Relaxed structures: P63mc BeO(10-10) on I-42d AgInS2(110)

4 cells of BeO(10-10) on 1 of AgInS2(110), with [2-423] along [1-11]; the film is strained by +4.4% and −4.8% in the plane and −0.1% along its normal. The learned potential PET-MAD placed the film on the substrate, for up to three pairs of terminations. DFT then relaxed up to 6 Å on each side of the interface, with the rest of the substrate held and the rest of the film rigid, and the same atoms of each slab alone.

The strained slab of P63mc BeO(10-10) alone (56 Be and 56 O atoms), relaxed in r2SCAN+rVV10:
112
Lattice="6.9847 0 0 -2.0399 6.6801 0 0 0 28" pbc="T T F"
O 6.347 0.584 6.687
O 4.09 2.254 6.687
O 1.834 3.924 6.687
O -0.422 5.594 6.687
Be 2.496 0.101 6.902
Be 0.24 1.771 6.903
Be 4.968 3.44 6.903
Be 2.712 5.111 6.903
Be 4.937 1.039 7.309
Be 2.681 2.709 7.309
Be 0.425 4.379 7.309
Be -1.832 6.049 7.309
O 1.718 1.409 7.38
O -0.538 3.079 7.38
O 4.191 4.749 7.38
O 1.934 6.419 7.38
Be 1.432 1.022 9.004
O 5.211 1.41 8.988
Be 6.16 2.693 9.004
O 2.955 3.08 8.988
Be 3.904 4.362 9.004
O 0.699 4.75 8.988
Be 1.648 6.033 9.004
O -1.557 6.42 8.988
Be 6.064 0.203 9.722
O 2.846 0.575 9.717
Be 3.808 1.873 9.722
O 0.59 2.245 9.717
Be 1.552 3.543 9.722
O 5.319 3.915 9.717
Be -0.704 5.213 9.722
O 3.063 5.585 9.717
Be 2.563 0.194 11.288
O 6.338 0.572 11.305
Be 0.307 1.864 11.288
O 4.082 2.242 11.305
Be 5.036 3.534 11.288
O 1.826 3.912 11.305
Be 2.78 5.204 11.288
O -0.43 5.582 11.305
O 1.718 1.407 12.045
O -0.538 3.078 12.045
O 4.19 4.748 12.045
O 1.934 6.418 12.045
Be 4.928 1.029 12.062
Be 2.671 2.7 12.062
Be 0.415 4.37 12.062
Be -1.841 6.04 12.062
Be 1.435 1.029 13.614
O 5.21 1.407 13.631
Be -0.821 2.699 13.614
O 2.954 3.077 13.631
Be 3.908 4.369 13.614
O 0.698 4.747 13.631
Be 1.652 6.039 13.614
O -1.558 6.418 13.631
Be 6.056 0.194 14.387
O 2.846 0.573 14.371
Be 3.799 1.865 14.387
O 0.59 2.243 14.371
Be 1.543 3.534 14.387
O 5.319 3.913 14.371
Be -0.713 5.205 14.387
O 3.062 5.583 14.371
Be 2.563 0.194 15.94
Be 0.307 1.864 15.94
Be 5.036 3.534 15.94
Be 2.78 5.204 15.94
O 6.338 0.572 15.957
O 4.082 2.242 15.957
O 1.826 3.912 15.957
O -0.43 5.582 15.957
Be 4.928 1.029 16.713
O 1.718 1.407 16.697
Be 2.671 2.7 16.713
O -0.538 3.078 16.697
Be 0.415 4.37 16.713
O 4.19 4.748 16.697
Be -1.841 6.04 16.713
O 1.934 6.418 16.697
Be 1.442 1.037 18.274
O 5.213 1.411 18.28
Be -0.814 2.707 18.274
O 2.957 3.081 18.28
Be 3.915 4.377 18.274
O 0.701 4.751 18.28
Be 1.659 6.047 18.274
O -1.555 6.421 18.28
Be 6.053 0.187 18.989
O 2.848 0.576 19.008
Be 3.797 1.857 18.989
O 0.592 2.246 19.008
Be 1.54 3.528 18.989
O 5.32 3.916 19.008
Be -0.716 5.197 18.989
O 3.064 5.587 19.008
O 6.341 0.576 20.61
O 4.085 2.246 20.61
O 1.829 3.916 20.61
O -0.427 5.587 20.61
Be 2.572 0.207 20.675
Be 0.316 1.877 20.675
Be 5.045 3.547 20.675
Be 2.789 5.217 20.675
Be 4.862 0.939 21.082
Be 2.606 2.609 21.082
Be 0.35 4.279 21.082
Be 5.079 5.949 21.082
O 1.726 1.421 21.304
O -0.53 3.091 21.304
O 4.198 4.761 21.304
O 1.942 6.431 21.304
